Relaxed structures from a DFT study of the etch step *AsH2 + *AsH → *As + AsH3(g) (AsH3 forming from AsH2 and a neighbouring AsH; once the site has reacted with 3 HF) on bare In0.5Ga0.5As(110)

They can include metastable forms and reference structures, such as a clean host or a free molecule. Learned potentials proposed many of the starting structures, and made any amorphous part.

A slab (30 As, 15 Ga and 15 In atoms), relaxed in r2SCAN+rVV10 with the first 24 atoms held:
60
Lattice="10.1604 0 0 -0.0606 14.3474 0 0 0 22.5" pbc="T T F"
As 9.29 2.441 6
As 2.495 7.223 6.001
As 5.863 12.005 6.002
As 2.868 0.101 6.187
As 6.235 4.884 6.186
As 9.6 9.665 6.185
In 0.324 0.246 6.726
In 3.692 5.027 6.726
In 7.057 9.808 6.729
Ga 7.025 2.679 6.833
Ga 0.23 7.46 6.834
Ga 3.598 12.243 6.835
As 5.894 1.146 8.337
In 0.028 3.471 8.277
As 9.26 5.927 8.338
In 3.393 8.253 8.278
As 2.467 10.711 8.339
In 6.761 13.036 8.279
Ga 3.418 1.101 8.382
Ga 6.785 5.884 8.382
Ga -0.008 10.668 8.379
As 2.648 3.445 8.492
As 6.013 8.226 8.495
As 9.381 13.01 8.493
As 5.928 4.768 10.438
As 9.296 9.551 10.435
As 2.5 14.333 10.437
In 6.847 2.31 10.484
As 9.471 2.273 10.534
Ga 3.442 4.689 10.485
In 0.054 7.092 10.485
As 2.679 7.055 10.535
Ga 6.811 9.473 10.485
As 6.045 11.838 10.534
In 3.419 11.875 10.486
Ga 0.015 14.254 10.485
As 2.536 3.523 12.479
As 5.907 8.307 12.48
As 9.271 13.086 12.478
As 6.072 1.02 12.631
Ga 0.07 3.457 12.59
As 9.439 5.802 12.632
Ga 3.442 8.243 12.589
As 2.648 10.587 12.634
Ga 6.806 13.023 12.589
In 3.446 1.067 12.692
In 6.813 5.849 12.693
In 0.021 10.629 12.693
Ga 7.128 2.605 14.136
Ga 0.339 7.384 14.137
Ga 3.707 12.17 14.14
In 0.304 0.26 14.243
In 3.674 5.043 14.241
In 7.039 9.824 14.247
As 9.472 2.605 14.783
As 2.683 7.389 14.784
As 6.051 12.17 14.785
As 6.143 4.658 14.97
As 9.511 9.436 14.968
As 2.714 14.221 14.968

A slab (30 As, 1 F, 15 Ga, 1 H and 15 In atoms), relaxed in r2SCAN+rVV10 with the first 24 atoms held:
62
Lattice="10.1604 0 0 -0.0606 14.3474 0 0 0 22.5" pbc="T T F"
As 9.29 2.441 6
As 2.495 7.223 6.001
As 5.863 12.005 6.002
As 2.868 0.101 6.187
As 6.235 4.884 6.186
As 9.6 9.665 6.185
In 0.324 0.246 6.726
In 3.692 5.027 6.726
In 7.057 9.808 6.729
Ga 7.025 2.679 6.833
Ga 0.23 7.46 6.834
Ga 3.598 12.243 6.835
As 5.894 1.146 8.337
In 0.028 3.471 8.277
As 9.26 5.927 8.338
In 3.393 8.253 8.278
As 2.467 10.711 8.339
In 6.761 13.036 8.279
Ga 3.418 1.101 8.382
Ga 6.785 5.884 8.382
Ga -0.008 10.668 8.379
As 2.648 3.445 8.492
As 6.013 8.226 8.495
As 9.381 13.01 8.493
As 5.918 4.74 10.403
As 9.292 9.555 10.44
As 2.566 -0.001 10.453
In 6.857 2.289 10.488
As 9.473 2.266 10.525
Ga 3.435 4.693 10.482
In 0.044 7.093 10.491
As 2.671 7.055 10.537
Ga 6.806 9.481 10.482
As 6.046 11.837 10.533
In 3.421 11.885 10.484
Ga 0.019 14.248 10.498
As 2.519 3.495 12.455
As 5.896 8.314 12.48
As 9.264 13.109 12.503
As 6.107 1.028 12.616
Ga 0.043 3.411 12.602
As 9.448 5.788 12.645
In 6.832 5.875 12.585
Ga 3.431 8.264 12.575
As 2.643 10.604 12.638
Ga 6.787 13.033 12.588
In 3.49 1.044 12.725
In 0.014 10.655 12.693
Ga 0.29 7.424 14.132
In 3.439 5.1 14.243
In 7.018 9.853 14.235
Ga 3.727 12.175 14.153
In 0.341 0.251 14.287
Ga 7.169 2.139 14.54
As 5.942 4.39 14.595
As 9.544 2.608 14.812
As 2.636 7.469 14.804
As 6.062 12.187 14.804
As 9.481 9.462 14.968
As 2.745 14.217 15.001
H 6.454 5.217 15.751
F 6.554 1.301 15.979

A slab (30 As, 1 F, 15 Ga, 1 H and 15 In atoms), relaxed in r2SCAN+rVV10 with the first 24 atoms held:
62
Lattice="10.1604 0 0 -0.0606 14.3474 0 0 0 22.5" pbc="T T F"
As 9.29 2.441 6
As 2.495 7.223 6.001
As 5.863 12.005 6.002
As 2.868 0.101 6.187
As 6.235 4.884 6.186
As 9.6 9.665 6.185
In 0.324 0.246 6.726
In 3.692 5.027 6.726
In 7.057 9.808 6.729
Ga 7.025 2.679 6.833
Ga 0.23 7.46 6.834
Ga 3.598 12.243 6.835
As 5.894 1.146 8.337
In 0.028 3.471 8.277
As 9.26 5.927 8.338
In 3.393 8.253 8.278
As 2.467 10.711 8.339
In 6.761 13.036 8.279
Ga 3.418 1.101 8.382
Ga 6.785 5.884 8.382
Ga -0.008 10.668 8.379
As 2.648 3.445 8.492
As 6.013 8.226 8.495
As 9.381 13.01 8.493
As 5.923 4.781 10.446
As 9.301 9.548 10.429
As 2.493 14.316 10.43
In 6.839 2.334 10.469
As 9.464 2.254 10.512
Ga 3.44 4.705 10.488
In 0.06 7.094 10.485
As 2.684 7.066 10.539
Ga 6.82 9.455 10.502
As 6.048 11.83 10.536
In 3.418 11.854 10.499
Ga 0.017 14.242 10.483
Ga 0.1 3.584 12.437
As 2.557 3.552 12.512
As 5.907 8.306 12.497
As 9.27 13.022 12.451
As 6.035 0.995 12.586
As 9.47 5.871 12.636
Ga 3.435 8.223 12.627
As 2.63 10.576 12.642
Ga 6.8 12.989 12.609
In 3.409 1.073 12.668
In 6.858 5.855 12.689
In -0.007 10.522 12.746
Ga 6.877 2.633 14.125
Ga 3.734 12.123 14.143
In 0.413 0.012 14.257
In 3.656 5.112 14.298
In 7.07 9.775 14.299
As 9.313 2.347 14.398
Ga 0.26 7.143 14.568
As 2.709 7.44 14.816
As 6.065 12.144 14.799
As 6.138 4.703 15.01
As 9.516 9.413 15.032
As 2.796 14.214 15
H 9.732 3.217 15.556
F 9.951 5.988 15.863

A slab (30 As, 1 F, 15 Ga, 1 H and 15 In atoms), relaxed in r2SCAN+rVV10 with the first 24 atoms held:
62
Lattice="10.1604 0 0 -0.0606 14.3474 0 0 0 22.5" pbc="T T F"
As 9.29 2.441 6
As 2.495 7.223 6.001
As 5.863 12.005 6.002
As 2.868 0.101 6.187
As 6.235 4.884 6.186
As 9.6 9.665 6.185
In 0.324 0.246 6.726
In 3.692 5.027 6.726
In 7.057 9.808 6.729
Ga 7.025 2.679 6.833
Ga 0.23 7.46 6.834
Ga 3.598 12.243 6.835
As 5.894 1.146 8.337
In 0.028 3.471 8.277
As 9.26 5.927 8.338
In 3.393 8.253 8.278
As 2.467 10.711 8.339
In 6.761 13.036 8.279
Ga 3.418 1.101 8.382
Ga 6.785 5.884 8.382
Ga -0.008 10.668 8.379
As 2.648 3.445 8.492
As 6.013 8.226 8.495
As 9.381 13.01 8.493
As 5.928 4.768 10.434
As 9.294 9.541 10.425
As 2.494 14.325 10.434
In 6.829 2.313 10.492
As 9.46 2.262 10.512
Ga 3.447 4.689 10.49
In 0.05 7.084 10.491
As 2.676 7.054 10.538
Ga 6.807 9.472 10.489
As 6.058 11.844 10.545
In 3.432 11.871 10.485
Ga 0.018 14.248 10.483
Ga 0.119 3.508 12.481
As 2.569 3.522 12.504
As 5.914 8.279 12.467
As 9.257 13.069 12.464
As 6.072 1.04 12.62
As 9.418 5.804 12.646
Ga 3.45 8.25 12.585
As 2.654 10.596 12.64
Ga 6.773 13.043 12.62
In 3.462 1.044 12.678
In 6.78 5.797 12.721
In 0.022 10.613 12.678
Ga 0.338 7.393 14.133
In 7.032 9.81 14.227
Ga 3.752 12.139 14.164
In 0.429 0.056 14.268
In 3.676 5.069 14.284
As 9.293 2.334 14.418
Ga 6.739 2.397 14.563
As 2.673 7.413 14.78
As 6.082 12.153 14.82
As 6.125 4.71 15.024
As 9.503 9.437 14.955
As 2.81 14.216 15.014
H 9.884 3.094 15.582
F 6.422 1.376 15.983

A slab (30 As, 2 F, 15 Ga, 2 H and 15 In atoms), relaxed in r2SCAN+rVV10 with the first 24 atoms held:
64
Lattice="10.1604 0 0 -0.0606 14.3474 0 0 0 22.5" pbc="T T F"
As 9.29 2.441 6
As 2.495 7.223 6.001
As 5.863 12.005 6.002
As 2.868 0.101 6.187
As 6.235 4.884 6.186
As 9.6 9.665 6.185
In 0.324 0.246 6.726
In 3.692 5.027 6.726
In 7.057 9.808 6.729
Ga 7.025 2.679 6.833
Ga 0.23 7.46 6.834
Ga 3.598 12.243 6.835
As 5.894 1.146 8.337
In 0.028 3.471 8.277
As 9.26 5.927 8.338
In 3.393 8.253 8.278
As 2.467 10.711 8.339
In 6.761 13.036 8.279
Ga 3.418 1.101 8.382
Ga 6.785 5.884 8.382
Ga -0.008 10.668 8.379
As 2.648 3.445 8.492
As 6.013 8.226 8.495
As 9.381 13.01 8.493
As 5.949 4.777 10.424
As 9.291 9.534 10.441
As 2.483 14.33 10.434
As 9.443 2.243 10.487
In 6.806 2.312 10.514
Ga 3.483 4.719 10.461
In 0.034 7.057 10.522
As 2.665 7.062 10.538
Ga 6.804 9.466 10.496
As 6.035 11.832 10.533
In 3.413 11.873 10.49
Ga 0.016 14.237 10.486
Ga 0.286 3.504 12.326
As 2.695 3.548 12.477
As 5.91 8.267 12.477
As 9.218 13.123 12.467
As 6.038 1.034 12.632
Ga 3.44 8.259 12.587
As 2.627 10.605 12.643
Ga 6.742 13.04 12.593
In 3.42 1.014 12.704
As 9.435 5.722 12.696
In 6.791 5.773 12.721
In -0.006 10.662 12.682
F 10.126 2.292 13.746
Ga 0.325 7.396 14.131
In 6.985 9.839 14.23
Ga 3.639 12.208 14.173
In 3.7 5.103 14.321
In 0.188 0.114 14.418
Ga 6.354 2.299 14.727
As 2.657 7.436 14.791
As 6 12.184 14.795
As 9.465 9.443 14.941
As 6.158 4.71 15.041
As 2.648 14.27 15.02
As 8.378 1.241 15.839
F 5.123 1.594 15.824
H 9.09 2.283 16.661
H 7.848 0.411 16.974

A slab (30 As, 2 F, 15 Ga, 2 H and 15 In atoms), relaxed in r2SCAN+rVV10 with the first 24 atoms held:
64
Lattice="10.1604 0 0 -0.0606 14.3474 0 0 0 25" pbc="T T F"
As 9.29 2.441 6
As 2.495 7.223 6.001
As 5.863 12.005 6.002
As 2.868 0.101 6.187
As 6.235 4.884 6.186
As 9.6 9.665 6.185
In 0.324 0.246 6.726
In 3.692 5.027 6.726
In 7.057 9.808 6.729
Ga 7.025 2.679 6.833
Ga 0.23 7.46 6.834
Ga 3.598 12.243 6.835
As 5.894 1.146 8.337
In 0.028 3.471 8.277
As 9.26 5.927 8.338
In 3.393 8.253 8.278
As 2.467 10.711 8.339
In 6.761 13.036 8.279
Ga 3.418 1.101 8.382
Ga 6.785 5.884 8.382
Ga -0.008 10.668 8.379
As 2.648 3.445 8.492
As 6.013 8.226 8.495
As 9.381 13.01 8.493
As 5.949 4.778 10.425
As 9.292 9.535 10.441
As 2.484 14.33 10.434
As 9.443 2.242 10.486
In 6.806 2.312 10.514
Ga 3.483 4.717 10.461
In 0.033 7.057 10.522
As 2.665 7.061 10.538
Ga 6.804 9.465 10.495
As 6.034 11.831 10.532
In 3.411 11.873 10.49
Ga 0.016 14.235 10.486
Ga 0.286 3.502 12.326
As 2.695 3.547 12.477
As 5.911 8.268 12.479
As 9.219 13.122 12.467
As 6.039 1.033 12.633
Ga 3.442 8.257 12.586
As 2.628 10.603 12.644
Ga 6.744 13.039 12.591
In 3.421 1.013 12.705
As 9.436 5.72 12.696
In 6.793 5.774 12.723
In -0.005 10.662 12.684
F 10.125 2.291 13.747
Ga 0.325 7.392 14.131
In 6.985 9.841 14.233
Ga 3.639 12.206 14.173
In 3.701 5.102 14.32
In 0.187 0.115 14.419
Ga 6.352 2.296 14.728
As 2.658 7.434 14.79
As 6 12.185 14.795
As 9.466 9.44 14.94
As 6.159 4.708 15.041
As 2.648 14.267 15.019
As 8.375 1.234 15.842
F 5.12 1.598 15.828
H 9.083 2.269 16.674
H 7.845 0.393 16.969

A slab (30 As, 3 F, 15 Ga, 3 H and 15 In atoms), relaxed in r2SCAN+rVV10 with the first 24 atoms held:
66
Lattice="10.1604 0 0 -0.0606 14.3474 0 0 0 25" pbc="T T F"
As 9.29 2.441 6
As 2.495 7.223 6.001
As 5.863 12.005 6.002
As 2.868 0.101 6.187
As 6.235 4.884 6.186
As 9.6 9.665 6.185
In 0.324 0.246 6.726
In 3.692 5.027 6.726
In 7.057 9.808 6.729
Ga 7.025 2.679 6.833
Ga 0.23 7.46 6.834
Ga 3.598 12.243 6.835
As 5.894 1.146 8.337
In 0.028 3.471 8.277
As 9.26 5.927 8.338
In 3.393 8.253 8.278
As 2.467 10.711 8.339
In 6.761 13.036 8.279
Ga 3.418 1.101 8.382
Ga 6.785 5.884 8.382
Ga -0.008 10.668 8.379
As 2.648 3.445 8.492
As 6.013 8.226 8.495
As 9.381 13.01 8.493
As 5.934 4.768 10.41
As 9.294 9.536 10.442
As 2.479 14.323 10.432
As 9.443 2.234 10.479
In 6.82 2.313 10.509
Ga 3.464 4.736 10.46
In 0.047 7.065 10.522
As 2.675 7.077 10.546
Ga 6.81 9.461 10.501
As 6.026 11.819 10.522
In 3.401 11.857 10.503
Ga 0.008 14.228 10.489
Ga 0.224 3.522 12.325
As 2.651 3.539 12.461
As 5.899 8.316 12.513
As 9.215 13.088 12.454
As 6.024 0.99 12.605
In 6.933 5.9 12.559
Ga 3.418 8.241 12.632
Ga 6.74 12.999 12.584
In 3.402 1.009 12.701
As 9.524 5.784 12.702
In -0.037 10.601 12.731
As 2.605 10.593 12.657
F 10.084 2.264 13.721
Ga 3.638 12.196 14.169
In 3.453 5.16 14.325
In 7.016 9.845 14.302
In 0.226 0.084 14.361
As 5.986 4.457 14.594
Ga 0.195 7.216 14.601
Ga 6.436 2.033 14.764
As 5.992 12.195 14.795
As 2.659 7.511 14.859
As 9.469 9.486 15.011
As 2.661 14.269 15.022
H 6.534 5.14 15.821
As 8.484 1.224 15.888
F 5.193 1.513 15.93
F 9.837 6.136 15.938
H 9.13 2.402 16.563
H 7.964 0.508 17.101

A slab (30 As, 3 F, 15 Ga, 3 H and 15 In atoms), relaxed in r2SCAN+rVV10 with the first 24 atoms held:
66
Lattice="10.1604 0 0 -0.0606 14.3474 0 0 0 25" pbc="T T F"
As 9.29 2.441 6
As 2.495 7.223 6.001
As 5.863 12.005 6.002
As 2.868 0.101 6.187
As 6.235 4.884 6.186
As 9.6 9.665 6.185
In 0.324 0.246 6.726
In 3.692 5.027 6.726
In 7.057 9.808 6.729
Ga 7.025 2.679 6.833
Ga 0.23 7.46 6.834
Ga 3.598 12.243 6.835
As 5.894 1.146 8.337
In 0.028 3.471 8.277
As 9.26 5.927 8.338
In 3.393 8.253 8.278
As 2.467 10.711 8.339
In 6.761 13.036 8.279
Ga 3.418 1.101 8.382
Ga 6.785 5.884 8.382
Ga -0.008 10.668 8.379
As 2.648 3.445 8.492
As 6.013 8.226 8.495
As 9.381 13.01 8.493
As 5.947 4.769 10.417
As 9.285 9.527 10.439
As 2.484 14.333 10.431
As 9.443 2.242 10.49
In 6.807 2.307 10.515
Ga 3.479 4.716 10.464
In 0.044 7.055 10.521
As 2.676 7.068 10.549
Ga 6.806 9.458 10.495
As 6.021 11.82 10.512
In 3.392 11.877 10.498
Ga 0.02 14.235 10.49
Ga 0.294 3.509 12.325
As 2.703 3.518 12.464
As 5.896 8.247 12.467
Ga 6.79 13.087 12.487
As 9.249 13.117 12.49
As 6.021 1.037 12.635
Ga 3.409 8.279 12.617
As 2.629 10.627 12.636
In 3.395 0.963 12.732
As 9.441 5.727 12.7
In 6.792 5.753 12.713
In 0.013 10.636 12.671
F 10.108 2.31 13.751
Ga 0.369 7.359 14.153
In 3.691 5.087 14.297
In 7.11 9.639 14.264
In 0.191 0.148 14.447
As 5.812 11.92 14.439
Ga 3.249 12.007 14.591
Ga 6.359 2.3 14.729
As 2.687 7.418 14.825
As 6.148 4.703 15.035
As 9.562 9.431 14.989
As 2.628 14.332 15.063
H 6.426 12.668 15.599
F 5.161 1.535 15.825
As 8.377 1.265 15.855
F 2.925 10.972 15.999
H 9.081 2.289 16.703
H 7.833 0.421 16.974

A slab (29 As, 3 F, 15 Ga and 15 In atoms), relaxed in r2SCAN+rVV10 with the first 24 atoms held:
62
Lattice="10.1604 0 0 -0.0606 14.3474 0 0 0 25" pbc="T T F"
As 9.29 2.44 6
As 2.5 7.22 6
As 5.86 12 6
As 2.87 0.1 6.19
As 6.24 4.88 6.19
As 9.6 9.66 6.19
In 0.32 0.25 6.73
In 3.69 5.03 6.73
In 7.06 9.81 6.73
Ga 7.02 2.68 6.83
Ga 0.23 7.46 6.83
Ga 3.6 12.24 6.83
As 5.89 1.15 8.34
In 0.03 3.47 8.28
As 9.26 5.93 8.34
In 3.39 8.25 8.28
As 2.47 10.71 8.34
In 6.76 13.04 8.28
Ga 3.42 1.1 8.38
Ga 6.79 5.88 8.38
Ga -0.01 10.67 8.38
As 2.65 3.44 8.49
As 6.01 8.23 8.49
As 9.38 13.01 8.49
Ga 3.508 4.735 10.441
As 5.969 4.788 10.43
As 2.472 14.321 10.432
In 6.81 2.317 10.51
As 9.45 2.255 10.507
In 0.04 7.09 10.509
As 2.672 7.074 10.544
Ga 6.801 9.431 10.505
As 9.287 9.559 10.452
As 6.016 11.788 10.513
In 3.396 11.86 10.504
Ga 0.003 14.238 10.486
Ga 0.324 3.583 12.293
As 2.729 3.576 12.448
As 5.923 8.235 12.505
As 9.162 13.127 12.462
As 6.002 0.968 12.57
Ga 3.455 8.25 12.611
Ga 6.686 12.988 12.567
In 3.384 1.037 12.695
As 9.457 5.769 12.688
As 2.618 10.609 12.675
In -0.011 10.676 12.71
In 6.816 5.729 12.762
F 0.051 2.435 13.78
Ga 0.368 7.396 14.161
Ga 3.572 12.258 14.207
In 0.036 0.332 14.301
In 3.802 5.028 14.349
In 6.963 9.85 14.254
Ga 6.608 2.065 14.663
As 2.718 7.376 14.808
As 5.958 12.208 14.804
As 2.587 0.008 15.022
As 6.27 4.502 15.041
As 9.467 9.443 14.956
F 8.323 1.22 15.054
F 5.671 1.251 15.929

A slab (29 As, 3 F, 15 Ga and 15 In atoms), relaxed in r2SCAN+rVV10 with the first 24 atoms held:
62
Lattice="10.1604 0 0 -0.0606 14.3474 0 0 0 25" pbc="T T F"
As 9.29 2.441 6
As 2.495 7.223 6.001
As 5.863 12.005 6.002
As 2.868 0.101 6.187
As 6.235 4.884 6.186
As 9.6 9.665 6.185
In 0.324 0.246 6.726
In 3.692 5.027 6.726
In 7.057 9.808 6.729
Ga 7.025 2.679 6.833
Ga 0.23 7.46 6.834
Ga 3.598 12.243 6.835
As 5.894 1.146 8.337
In 0.028 3.471 8.277
As 9.26 5.927 8.338
In 3.393 8.253 8.278
As 2.467 10.711 8.339
In 6.761 13.036 8.279
Ga 3.418 1.101 8.382
Ga 6.785 5.884 8.382
Ga -0.008 10.668 8.379
As 2.648 3.445 8.492
As 6.013 8.226 8.495
As 9.381 13.01 8.493
Ga 3.49 4.754 10.432
As 5.958 4.793 10.438
As 2.474 14.301 10.413
As 9.444 2.248 10.504
In 6.807 2.328 10.488
In 0.046 7.098 10.508
Ga 6.81 9.434 10.515
As 9.293 9.567 10.464
In 3.401 11.837 10.515
As 6.027 11.791 10.514
Ga 0.005 14.228 10.491
As 2.677 7.088 10.551
Ga 0.309 3.577 12.293
As 2.716 3.541 12.407
As 5.946 0.902 12.51
As 5.915 8.285 12.542
As 9.181 13.119 12.479
Ga 3.433 8.297 12.621
Ga 6.707 12.922 12.612
In 3.313 0.986 12.704
In 6.834 5.806 12.726
As 9.47 5.775 12.7
As 2.659 10.645 12.683
In 0.046 10.659 12.729
F -0.001 2.404 13.765
Ga 0.393 7.403 14.183
In 0.143 0.291 14.296
Ga 6.78 2.282 14.26
In 3.743 5.04 14.266
In 7.005 9.865 14.322
Ga 3.5 12.015 14.601
As 2.743 7.381 14.829
As 5.991 12.209 14.824
As 2.64 0.016 15.039
F 8.175 1.335 15.025
As 6.236 4.51 15.017
As 9.51 9.444 14.985
F 2.947 11.034 15.983
